Relaxed structures: amorphous Al66La22Y12 oxide

A learned potential made each cell by melting and quenching, and DFT then relaxed it at 0 K.

A cell of the glass, with its volume free (Al26La9O60Y5), relaxed in r2SCAN+rVV10:
100
Lattice="10.8024 0 0 0 10.8024 0 0 0 10.8024" pbc="T T T"
La 7.735 3.948 0.241
La 3.741 2.24 0.33
Al 9.323 0.66 0.426
Al 1.446 0.171 0.472
Al 0.196 3.275 0.479
La 2.212 6.266 0.457
O 0.214 7.547 0.547
O 7.37 6.177 0.64
Al 9.187 6.816 0.578
O 10.655 10.271 0.613
O 5.044 8.372 0.755
O 8.515 8.606 0.814
O 1.277 1.812 0.971
O 5.73 3.092 1.092
O 2.963 10.594 1.261
Al 5.98 6.943 1.454
O 4.603 5.839 1.709
Al 3.77 9.123 1.799
O 8.757 0.862 2.068
O 10.518 3.472 2.248
O 2.426 8.054 2.226
Y 7.228 9.807 2.252
O 3.271 3.259 2.413
O 9.545 6.493 2.365
Y 10.747 8.725 2.366
Al 6.253 2.756 2.72
O 7.868 3.385 2.703
O 1.407 5.676 2.694
Al 9.222 2.347 2.91
Al 4.126 4.679 2.911
O 6.055 1.074 3.044
Al 10.57 5.151 2.954
O 6.661 7.611 2.988
O 4.869 9.544 3.089
La 1.639 1.956 3.427
Al 2.172 7.018 3.709
O 8.899 9.428 3.664
O 0.682 10.489 3.655
O 5.45 3.875 3.865
Al 4.871 0.217 3.966
O 3.425 5.679 4.232
O 9.957 1.716 4.377
O 0.554 7.546 4.441
La 8.582 7.003 4.495
O 3.403 0.867 4.631
O 9.912 4.88 4.551
Al 9.833 10.679 4.586
O 3.041 8.204 4.787
La 5.217 7.854 5.017
O 1.76 3.331 5.39
Al 5.937 4.383 5.465
Y 1.921 9.821 5.535
O 5.644 10.545 5.455
Al 2.712 4.763 5.595
O 6.668 5.933 5.663
O 10.572 9.771 5.95
O 8.53 0.332 6.174
Al 0.478 7.187 6.2
La 10.242 3.391 6.267
O 7.21 8.513 6.265
O 6.739 3.154 6.411
O 4.325 4.395 6.395
O 1.775 5.938 6.472
Al 7.049 10.25 6.471
O 9.651 6.815 6.677
La 4.52 1.598 6.755
O 2.992 0.027 7.261
O 1.416 8.291 7.268
Al 9.85 10.657 7.269
O 4.215 7.175 7.423
O 0.24 1.145 7.473
Al 4.601 5.509 7.814
Y 7.677 6.898 7.797
O 6.271 0.176 7.881
Al 7.175 3.788 7.984
Al 2.395 6.906 8.041
Al 1.798 0.909 8.239
O 8.677 4.662 8.201
O 0.345 4.02 8.272
O 6.156 5.167 8.441
O 2.744 2.4 8.546
O 9.432 9.724 8.692
O 3.177 5.219 8.768
Al 1.946 3.956 8.896
Al 10.173 5.418 9.022
O 0.864 6.392 8.978
O 6.778 8.439 9.12
O 6.913 2.567 9.188
La 4.57 9.203 9.215
Y 0.453 8.568 9.416
Al 6.595 0.88 9.463
O 9.166 7.134 9.516
O 2.725 7.914 9.61
O 1.701 10.642 9.592
Al 8.221 9.043 9.887
O 5.017 0.581 10.134
O 7.814 0.02 10.449
O 1.734 3.971 10.641
O 9.653 2.276 10.669
O 9.988 4.966 10.799

A cell of the glass, with its volume free (Al27La8O60Y5), relaxed in r2SCAN+rVV10:
100
Lattice="11.0473 0 0 0 11.0473 0 0 0 11.0473" pbc="T T T"
Al 3.936 1.195 0.199
O 6.285 5.721 0.217
La 6.121 9.185 0.372
Al 7.207 4.229 0.622
O 2.846 0.019 0.724
Al 6.303 1.566 0.849
O 1.982 6.743 0.824
O 0.259 0.449 1.093
O 8.873 4.03 1.093
O 0.101 5.073 1.178
Al 1.514 8.321 1.531
O 7.695 0.956 1.626
O 4.773 1.73 1.73
Al 5.275 5.678 1.74
O 10.841 8.542 1.66
Al 1.832 5.275 1.886
O 8.8 6.656 1.991
O 3.668 5.13 2.055
O 6.316 4.246 2.185
Al 9.692 5.2 2.188
O 1.718 3.521 2.381
O 5.853 9.95 2.424
O 5.571 7.062 2.736
Al 0.669 0.775 2.782
O 2.476 8.752 2.913
Y 3.858 10.51 3.039
Al 10.163 9.114 3.185
O 2.317 0.928 3.416
O 8.494 9.529 3.421
La 3.7 2.938 3.477
Y 7.197 0.239 3.625
O 1.53 6.02 3.569
O 10.308 4.567 3.706
O 10.84 1.952 3.82
Al 0.659 3.46 3.754
O 0.011 10.497 3.753
Al 6.628 4.096 3.901
La 7.577 7.49 3.902
La 3.676 6.967 4.242
O 7.077 2.477 4.288
O 10.527 7.906 4.389
O 7.879 5.112 4.531
O 5.107 4.647 4.628
O 5.216 0.479 4.691
Al 0.457 6.574 4.887
O 1.795 3.445 5.096
Al 9.387 4.605 5.228
O 3.826 9.384 5.155
La 1.417 9.645 5.373
O 8.242 0.639 5.931
Y 10.548 1.29 5.976
Al 7.632 2.327 5.952
O 10.506 5.651 6.032
O 9.204 3.107 6.062
O 1.621 7.299 6.053
Al 4.883 10.495 6.089
O 7.152 7.06 6.16
O 2.01 0.869 6.433
Al 2.106 2.657 6.61
O 4.17 6.906 6.578
O 6.378 9.727 6.773
La 5.708 5.241 6.88
O 10.763 10.366 6.933
O 6.542 2.968 7.121
Al 7.819 10.681 7.328
Al 2.813 7.671 7.364
O 0.557 2.695 7.527
O 3.444 3.331 7.473
Al 7.119 8.18 7.464
O 4.408 0.326 7.614
O 2.508 9.384 7.691
Al 2.669 0.073 7.914
O 8.574 9.172 7.854
La 0.268 5.715 8.257
Al 10.326 9.397 8.346
O 7.691 0.653 8.72
Y 5.782 1.771 8.778
O 2.351 6.836 8.839
O 6.466 7.288 8.81
O 10.642 7.784 8.929
O 4.692 5.032 9.117
Al 0.896 2.413 9.243
Al 3.396 3.85 9.159
O 1.826 0.828 9.349
O 1.699 3.974 9.61
O 10.768 10.353 9.786
O 9.777 5.44 9.928
Al 5.427 6.403 9.863
O 3.999 2.476 10.078
O 10.518 2.567 10.248
Al 2.65 7.527 10.409
O 5.527 0.41 10.732
O 4.389 7.567 10.66
La 9.156 0.545 10.829
O 6.801 2.813 10.753
Al 1.284 10.738 10.821
O 1.792 8.989 10.916
Al 10.26 4.137 10.972
Y 9.702 7.592 11.008
O 8.285 9.19 11.006

A cell of the glass, with its volume free (Al26La9O60Y5), relaxed in r2SCAN+rVV10:
100
Lattice="11.0137 0 0 0 11.0137 0 0 0 11.0137" pbc="T T T"
O 3.874 9.747 0.137
O 9.174 5.451 0.252
Al 9.375 7.179 0.35
Al 9.23 0.816 0.407
O 2.515 1.97 0.539
Al 6.289 7.304 0.48
O 9.396 10.023 0.575
Al 7.884 4.284 0.845
Al 2.682 5.415 0.882
O 4.689 0.81 1.033
O 10.763 1.471 0.975
O 0.967 5.346 1.005
O 3.207 7.142 1.148
O 7.746 1.064 1.237
O 6.268 3.407 1.297
O 6.69 5.841 1.374
O 5.704 8.495 1.673
O 3.744 4.41 1.791
Al 4.909 10.227 1.781
O 9.715 7.514 2.015
Al 5.423 4.739 2.28
O 8.672 3.758 2.357
Al 4.232 7.726 2.53
Al 0.286 1.438 2.648
La 3.497 2.254 2.73
La 10.403 5.171 2.742
O 1.633 0.334 2.763
O 3.559 9.332 2.767
Y 10.221 9.485 2.753
Y 7.232 2.164 3.064
O 0.769 3.007 3.141
O 5.633 0.245 3.222
O 4.88 6.296 3.264
O 10.063 0.639 3.6
La 7.273 7.247 3.703
O 5.647 3.705 3.756
Al 2.353 10.135 3.778
O 8.693 9.147 4.131
O 1.022 9.066 4.288
O 8.862 5.917 4.431
O 5.532 8.828 4.584
Al 5.176 10.546 4.75
Al 1.165 3.32 4.829
O 2.881 3.327 4.77
O 3.416 10.883 4.937
O 8.327 2.31 4.999
O 0.407 4.912 5.045
Al 9.698 1.259 5.23
La 4.505 4.87 5.518
O 0.089 2.255 5.799
O 6.261 6.54 5.813
Al 8.907 9.355 5.833
La 8.796 4.322 6.004
Al 0.858 8.57 5.984
Al 5.781 8.184 6.197
O 9.165 0.004 6.337
O 5.721 0.016 6.352
O 1.778 7.066 6.477
O 10.203 8.385 6.486
Al 0.76 5.608 6.604
O 7.417 8.812 6.679
O 4.901 3.309 7.146
O 4.372 8.559 7.171
O 1.561 9.616 7.174
La 3.486 10.987 7.373
O 1.475 4.281 7.499
O 10.314 5.856 7.537
O 2.046 1.694 7.56
Al 0.573 2.663 7.633
Al 3.087 7.494 7.7
O 7.449 4.907 7.829
O 3.957 5.952 7.839
Y 7.352 10.971 7.79
O 9.878 3.102 7.905
La 8.516 7.113 8.106
Al 6.283 3.656 8.16
O 7.194 2.127 8.399
Y 3.23 3.147 8.742
O 8.819 9.392 8.801
Al 8.832 2.447 9.096
La 0.185 9.571 9.066
O 2.456 7.955 9.296
O 4.216 1.233 9.421
O 0.838 2.832 9.541
Al 4.469 5.618 9.469
O 5.356 4.101 9.61
O 9.486 0.912 9.663
La 0.246 5.132 9.801
O 10.407 7.468 9.98
O 6.787 10.665 9.963
O 1.639 0.039 10.158
O 2.917 5.092 10.168
O 5.038 7.114 10.262
Al 8.113 9.631 10.384
O 8.219 3.162 10.532
Al 1.017 1.603 10.746
Y 6.205 1.791 10.718
Al 3.508 8.129 10.671
Al 3.36 0.47 10.816
O 7.783 7.897 10.801

A cell of the glass, with its volume free (Al27La9O60Y4), relaxed in r2SCAN+rVV10:
100
Lattice="10.9114 0 0 0 10.9114 0 0 0 10.9114" pbc="T T T"
O 3.501 6.756 0.056
O 0.193 9.028 0.141
La 3.989 4.429 0.29
Al 1.255 1.62 0.383
Al 6.914 9.704 0.376
La 3.934 10.484 0.439
La 6.547 2.1 0.637
La 7.278 6.405 0.565
Y 1.356 7.224 0.59
O 9.013 2.686 0.839
O 1.889 3.211 0.784
O 0.24 5.36 0.767
O 5.472 8.764 0.759
Al 9.628 4.4 0.933
O 10.7 0.816 1.063
O 2.628 8.88 1.61
O 7.48 10.697 1.736
O 2.235 0.807 1.9
Al 1.19 4.361 1.866
O 5.396 5.529 1.911
O 8.61 5.16 2.208
Y 0.71 9.907 2.256
La 4.421 7.573 2.444
O 2.311 5.606 2.464
O 7.223 7.93 2.511
O 4.036 3.09 2.573
O 10.688 3.815 2.767
O 4.849 0.506 2.938
La 9.365 1.739 2.862
O 6.963 2.555 2.947
O 0.517 7.719 2.967
Al 3.378 1.533 3.056
Al 7.771 9.638 3.162
O 9.552 9.742 3.354
Y 5.574 4.163 3.625
Al 9.607 5.141 3.722
Al 1.569 6.545 3.755
Al 6.19 1.219 3.859
Al 7.232 7.171 4.124
O 7.668 0.351 4.3
O 8.863 6.666 4.377
O 0.32 5.647 4.642
O 2.833 7.474 4.553
O 1.326 9.994 4.638
O 5.999 6.063 4.678
O 6.916 8.859 4.667
O 2.683 1.602 4.811
O 10.482 1.093 4.874
Y 10.194 8.273 4.867
O 5.468 2.19 5.133
O 9.219 4.106 5.163
Al 1.209 0.694 5.41
Al 9.002 0.372 5.537
Al 2.244 8.773 5.563
Al 3.943 2.27 5.981
Al 10.741 4.897 6.215
O 3.802 4.017 6.261
O 8.964 9.712 6.256
Al 7.291 9.107 6.361
O 8.342 1.541 6.618
Al 8.745 3.218 6.613
O 0.857 8.193 6.571
O 3.148 9.699 6.69
O 7.505 7.491 6.881
O 1.334 5.444 7.122
La 5.788 5.742 7.113
O 1.017 0.907 7.181
O 10.439 3.394 7.207
O 9.89 6.126 7.176
O 6.051 9.943 7.281
O 4.164 1.449 7.541
O 7.418 3.868 7.576
Al 2.754 4.557 7.576
Al 4.468 9.285 7.746
Al 0.485 6.941 7.825
O 4.58 7.548 7.863
La 6.553 1.205 8.144
Al 0.579 2.362 8.147
Al 8.624 6.942 8.108
O 2.188 3.09 8.385
La 1.307 9.858 8.6
O 3.761 5.346 8.755
O 9.957 7.989 8.769
O 7.34 6.07 8.944
Al 3.3 1.852 9.016
O 1.671 7.352 9.097
Al 3.472 7.126 9.221
O 3.548 9.317 9.298
Al 7.711 4.212 9.364
O 8.049 2.308 9.559
O 9.462 10.802 9.612
O 0.101 2.187 9.805
O 2.227 0.761 9.965
Al 9.605 9.147 10.118
O 4.48 2.173 10.237
O 6.243 0.063 10.261
O 8.967 4.949 10.343
Al 9.522 1.489 10.399
O 6.312 4.21 10.514
O 8.092 8.563 10.709

A cell of the glass, with its volume free (Al26La9O60Y5), relaxed in r2SCAN+rVV10:
100
Lattice="11.0709 0 0 0 11.0709 0 0 0 11.0709" pbc="T T T"
O 5.093 4.933 0.288
Al 9.442 0.696 0.527
O 8.838 2.418 0.609
La 3.966 6.926 0.747
O 0.07 0.963 0.813
Y 9.698 6.707 0.873
La 3.668 3.166 1.011
O 11.008 4.882 0.988
O 5.757 1.906 1.216
Al 7.615 9.172 1.318
O 8.582 10.601 1.404
O 2.694 5.327 1.638
Al 4.264 10.038 1.6
O 5.948 9.501 1.926
O 3.344 0.402 1.971
O 8.369 5.162 2.035
Al 8.759 3.446 2.093
Y 1.025 9.532 2.057
Al 1.17 4.72 2.222
O 10.999 7.719 2.324
O 3.19 8.703 2.314
Al 0.419 1.745 2.35
O 8.109 7.879 2.41
O 1.694 2.951 2.457
Al 5.988 1.961 2.946
O 10.228 2.857 2.953
O 7.549 2.783 3.242
Al 7.746 6.345 3.193
O 0.859 0.363 3.313
O 4.594 2.976 3.458
O 0.475 5.117 3.804
O 6.128 6.622 3.785
Al 2.97 8.317 4.046
O 5.803 0.617 4.086
La 3.054 1.18 4.196
La 6.355 9.088 4.216
O 9.231 0.706 4.407
O 1.319 8.891 4.389
Al 10.972 3.611 4.466
O 3.217 6.65 4.452
Y 10.81 7.224 4.489
O 8.785 6.171 4.596
Al 8.451 2.175 4.695
O 4.091 9.459 4.777
La 5.07 4.847 4.88
Y 10.829 10.635 5.119
O 9.421 3.574 5.323
O 0.951 2.613 5.396
O 9.432 8.859 5.415
Al 6.109 0.771 5.884
O 7.179 2.186 5.917
Al 8.738 5.076 5.933
O 1.658 0.234 6.145
Al 2.648 6.253 6.084
O 6.934 10.293 6.143
O 0.923 6.472 6.266
O 3.538 4.796 6.423
O 4.416 0.829 6.471
O 7.141 4.752 6.568
Al 8.52 9.699 6.673
Y 3.234 9.857 6.844
Al 1.215 1.766 6.892
O 3.319 7.571 7.024
O 9.612 11.006 7.045
O 9.623 5.694 7.3
Al 7.228 3.203 7.547
O 2.612 2.33 7.748
Al 0.195 6.136 7.823
Al 4.297 1.853 8.035
O 6.021 2.008 8.053
O 8.225 8.887 8.189
Al 9.641 1.064 8.312
O 0.217 1.629 8.372
O 8.674 2.504 8.403
O 4.771 9.203 8.36
O 1.053 4.728 8.508
Al 4.095 7.586 8.573
O 1.86 9.753 8.552
La 7.889 6.536 8.741
Al 2.399 3.681 8.887
O 0.084 7.381 9.025
O 6.866 4.192 9.141
O 5.365 6.51 9.093
O 4.145 3.645 9.163
O 4.114 0.742 9.431
Al 5.334 4.839 9.628
Al 1.379 8.383 9.574
Al 8.126 9.757 9.69
Al 4.962 10.275 9.697
O 2.84 7.346 9.808
O 9.221 0.179 9.86
O 6.642 10.639 9.992
La 1.764 0.407 10.063
La 10.54 3.75 10.085
O 9.183 5.558 10.188
La 6.822 1.96 10.297
O 1.857 2.916 10.408
O 8.129 8.408 10.848
O 1.008 9.345 11.016
O 4.122 9.553 11.021

A cell of the glass, with its volume free (Al26La9O60Y5), relaxed in r2SCAN+rVV10:
100
Lattice="10.8085 0 0 0 10.8085 0 0 0 10.8085" pbc="T T T"
O 0.154 2.374 0.072
Al 3.678 3.155 0.128
O 2.398 4.337 0.173
O 10.468 5.029 0.221
O 5.724 0.481 0.335
La 4.334 6.14 0.259
O 6.958 6.508 0.252
O 2.157 7.551 0.269
Al 3.137 8.991 0.432
Al 0.369 6.681 0.483
O 7.533 9.15 0.604
Al 0.814 3.835 0.778
O 9.648 7.543 0.838
La 8.063 4.355 0.938
O 10.256 10.292 0.894
O 4.813 8.77 0.982
La 8.276 0.542 1.439
O 2.285 10.101 1.404
Al 7.943 7.6 1.607
Al 5.073 1.263 1.814
O 4.054 2.71 1.814
O 6.603 1.953 2.29
O 0.817 6.688 2.29
O 0.96 3.991 2.53
O 3.671 5.365 2.515
Y 10.799 8.928 2.625
O 8.968 2.972 2.668
O 6.091 7.303 2.699
Al 1.949 5.454 2.845
O 8.249 5.998 2.849
Al 5.106 8.754 2.807
O 8.635 8.708 2.882
O 4.157 0.38 3.005
Al 4.388 3.848 3.156
O 0.93 0.158 3.306
O 6.166 4.313 3.34
O 3.428 8.632 3.338
Al 2.614 10.359 3.275
Al 7.38 2.835 3.628
Al 6.66 6.003 3.718
O 8.721 0.381 3.846
O 6.142 9.787 3.806
Y 10.482 1.699 4.04
Al 7.862 9.676 4.094
La 10.067 5.129 4.196
O 3.598 3.298 4.616
O 1.799 5.641 4.605
O 6.476 1.963 4.899
O 0.292 8.665 4.876
O 8.528 3.468 5.098
O 2.69 10.323 5.196
La 4.79 0.491 5.32
O 0.78 3.225 5.281
O 6.261 6.256 5.447
La 2.973 7.645 5.437
Al 2.364 4.204 5.513
O 8.097 8.739 5.538
Al 9.772 8.244 5.917
O 9.774 6.487 6.114
Al 7.441 2.631 6.182
O 10.469 1.126 6.28
O 3.801 5.253 6.491
Al 5.565 5.199 6.709
O 4.835 9.039 6.68
Y 1.189 10.191 6.836
Al 0.597 2.619 6.981
O 6.359 3.69 7.049
Y 6.737 7.979 7.029
O 9.795 9.514 7.227
O 7.767 1.323 7.313
O 1.598 4.26 7.288
O 1.915 8.151 7.288
Al 9.276 0.438 7.377
O 1.794 1.469 7.673
O 4.501 0.699 7.959
Al 3.042 4.883 8.092
O 10.155 3.103 8.164
La 10.073 5.472 8.23
O 5.862 6.186 8.186
Al 4.643 9.763 8.279
O 8.295 7.262 8.514
Al 3.238 1.775 8.553
O 3.87 3.41 8.632
O 3.05 6.322 9.028
O 6.219 9.374 8.979
O 9.795 0.571 9.072
La 6.319 2.545 9.125
Al 1.984 7.884 9.082
O 8.001 4.615 9.334
Al 7.206 6.161 9.338
O 1.109 9.601 9.27
O 0.346 7.079 9.464
O 3.577 9.085 9.503
Al 9.727 2.234 9.619
La 9.561 8.962 9.715
O 3.09 1.597 10.299
O 8.211 2.26 10.504
Y 1.149 0.404 10.704
O 5.301 3.98 10.737
Al 6.02 9.6 10.717
